Relaxed structures: P6/mmm LaCu2(0001) on Fm-3m Pd(111)

3 cells of LaCu2(0001) on 7 of Pd(111), with [01-10] along [2-31]; the film is strained by −1.7% and −1.7% in the plane and +2.9% along its normal. The learned potential PET-MAD placed the film on the substrate, for up to three pairs of terminations. DFT then relaxed up to 6 Å on each side of the interface, with the rest of the substrate held and the rest of the film rigid, and the same atoms of each slab alone.

The interface (18 Cu, 9 La and 42 Pd atoms), relaxed in r2SCAN+rVV10:
69
Lattice="-1.3779 7.1597 0 -5.5115 -4.7731 0 0 0 38.4" pbc="T T F"
Pd -5.509 -1.591 7.603
Pd -2.753 -1.591 7.603
Pd -4.131 0.795 7.603
Pd -1.375 0.795 7.603
Pd -5.509 3.182 7.603
Pd -2.753 3.182 7.603
Pd -1.375 5.568 7.603
Pd -5.511 -3.185 9.858
Pd -4.133 -0.799 9.858
Pd -1.377 -0.799 9.858
Pd -5.51 1.588 9.858
Pd -2.755 1.588 9.858
Pd -4.133 3.975 9.858
Pd -1.377 3.975 9.858
Pd -4.134 -2.387 12.085
Pd -5.511 0 12.085
Pd -2.756 0 12.085
Pd 0 0 12.085
Pd -4.134 2.387 12.085
Pd -1.378 2.387 12.085
Pd -2.756 4.773 12.085
Pd -5.526 -1.606 14.326
Pd -2.758 -1.594 14.312
Pd -4.132 0.799 14.312
Pd -1.373 0.793 14.313
Pd -5.51 3.182 14.346
Pd -2.757 3.203 14.326
Pd -1.356 5.56 14.325
Pd -4.166 -0.814 16.522
Pd -1.336 -0.821 16.521
Pd -2.749 1.634 16.522
Pd -5.51 -3.195 16.619
Pd -5.492 1.599 16.617
Pd -4.138 3.988 16.619
Pd -1.372 3.978 16.626
Pd -2.743 0.002 18.619
Pd -4.146 -2.337 18.945
Pd -5.456 0.043 18.92
Pd -1.352 2.332 18.923
Pd -4.068 2.384 18.946
Pd -2.801 4.794 18.924
Pd -1.395 7.118 18.946
La -2.738 0.001 21.12
La -5.493 3.185 21.116
La -1.362 3.977 21.086
Cu -4.576 -1.587 23.164
Cu -5.024 0.797 23.165
Cu -0.888 1.583 23.165
Cu -3.186 2.385 23.166
Cu -3.653 4.768 23.167
Cu -1.818 6.356 23.164
La -2.726 -0.005 25.099
La -5.481 3.177 25.101
La -1.347 3.973 25.098
Cu -4.557 -1.592 27.044
Cu -5.015 0.795 27.048
Cu -0.881 1.591 27.048
Cu -3.179 2.386 27.044
Cu -3.637 4.773 27.048
Cu -1.801 6.363 27.044
La -2.712 0.001 29.018
La -5.468 3.183 29.018
La -1.334 3.979 29.018
Cu -4.55 -1.587 30.845
Cu -5.01 0.8 30.845
Cu -0.876 1.596 30.845
Cu -3.172 2.39 30.845
Cu -3.632 4.778 30.845
Cu -1.794 6.368 30.845

The strained slab of P6/mmm LaCu2(0001) alone (18 Cu and 9 La atoms), relaxed in r2SCAN+rVV10:
27
Lattice="-1.3779 7.1597 0 -5.5115 -4.7731 0 0 0 23.04" pbc="T T F"
La -2.719 -0.005 6.768
La -5.475 3.177 6.768
La -1.341 3.973 6.768
Cu -4.555 -1.596 8.491
Cu -5.017 0.792 8.491
Cu -0.883 1.587 8.491
Cu -3.178 2.382 8.491
Cu -3.639 4.769 8.491
Cu -1.8 6.36 8.491
La -2.721 -0.003 10.46
La -5.476 3.179 10.46
La -1.343 3.975 10.46
Cu -4.555 -1.591 12.439
Cu -5.013 0.796 12.443
Cu -0.88 1.592 12.443
Cu -3.178 2.387 12.439
Cu -3.636 4.774 12.443
Cu -1.8 6.364 12.439
La -2.711 0.002 14.413
La -5.466 3.184 14.413
La -1.333 3.98 14.413
Cu -4.549 -1.586 16.24
Cu -5.008 0.801 16.24
Cu -0.875 1.597 16.24
Cu -3.171 2.391 16.24
Cu -3.63 4.779 16.24
Cu -1.793 6.369 16.24

The interface (18 Cu, 9 La and 42 Pd atoms), relaxed in r2SCAN+rVV10:
69
Lattice="-1.3779 7.1597 0 -5.5115 -4.7731 0 0 0 35.84" pbc="T T F"
Pd -5.509 -1.591 6.576
Pd -2.753 -1.591 6.576
Pd -4.131 0.795 6.576
Pd -1.375 0.795 6.576
Pd -5.509 3.182 6.576
Pd -2.753 3.182 6.576
Pd -1.375 5.568 6.576
Pd -5.511 -3.185 8.831
Pd -4.133 -0.799 8.831
Pd -1.377 -0.799 8.831
Pd -5.51 1.588 8.831
Pd -2.755 1.588 8.831
Pd -4.133 3.975 8.831
Pd -1.377 3.975 8.831
Pd -4.134 -2.387 11.058
Pd -5.511 0 11.058
Pd -2.756 0 11.058
Pd 0 0 11.058
Pd -4.134 2.387 11.058
Pd -1.378 2.387 11.058
Pd -2.756 4.773 11.058
Pd -5.501 -1.581 13.287
Pd -2.755 -1.585 13.304
Pd -4.129 0.796 13.304
Pd -1.379 0.796 13.304
Pd -5.51 3.184 13.279
Pd -2.753 3.172 13.288
Pd -1.389 5.575 13.288
Pd -5.499 -3.164 15.512
Pd -5.524 1.594 15.51
Pd -4.121 3.971 15.511
Pd -1.374 3.982 15.501
Pd -4.102 -0.773 15.576
Pd -1.402 -0.774 15.581
Pd -2.749 1.563 15.576
Pd -5.498 -4.728 17.767
Pd -4.095 -2.396 17.766
Pd -5.512 -0.02 17.761
Pd -4.157 2.379 17.758
Pd -1.39 2.417 17.759
Pd -2.719 4.785 17.766
Pd -2.748 0.012 18.687
Cu -4.807 -1.359 19.863
Cu -4.951 1.099 19.861
Cu -0.711 1.38 19.865
Cu -2.911 2.488 19.857
Cu -3.965 4.731 19.869
Cu -1.909 6.081 19.864
La -2.751 0.021 21.716
La -5.503 3.198 21.8
La -1.373 3.996 21.807
Cu -4.58 -1.576 23.755
Cu -5.045 0.806 23.759
Cu -0.916 1.615 23.756
Cu -3.216 2.402 23.76
Cu -3.659 4.796 23.758
Cu -1.831 6.393 23.757
La -2.746 0.021 25.704
La -5.502 3.203 25.704
La -1.369 3.999 25.704
Cu -4.574 -1.567 27.717
Cu -5.033 0.82 27.722
Cu -0.899 1.615 27.722
Cu -3.196 2.41 27.717
Cu -3.655 4.797 27.722
Cu -1.818 6.388 27.717
La -2.737 0.021 29.408
La -5.493 3.203 29.408
La -1.359 3.999 29.408

The strained slab of P6/mmm LaCu2(0001) alone (18 Cu and 9 La atoms), relaxed in r2SCAN+rVV10:
27
Lattice="-1.3779 7.1597 0 -5.5115 -4.7731 0 0 0 23.04" pbc="T T F"
Cu -4.581 -1.552 6.735
Cu -5.041 0.835 6.736
Cu -0.905 1.628 6.736
Cu -3.201 2.424 6.735
Cu -3.664 4.81 6.737
Cu -1.826 6.401 6.737
La -2.743 0.037 8.594
La -5.499 3.218 8.594
La -1.364 4.013 8.594
Cu -4.578 -1.556 10.585
Cu -5.035 0.83 10.584
Cu -0.902 1.626 10.586
Cu -3.201 2.422 10.586
Cu -3.657 4.808 10.584
Cu -1.823 6.4 10.584
La -2.739 0.032 12.54
La -5.494 3.214 12.54
La -1.361 4.009 12.54
Cu -4.566 -1.557 14.554
Cu -5.025 0.83 14.558
Cu -0.891 1.626 14.558
Cu -3.188 2.421 14.554
Cu -3.647 4.808 14.558
Cu -1.81 6.398 14.554
La -2.729 0.032 16.244
La -5.485 3.214 16.244
La -1.352 4.009 16.244
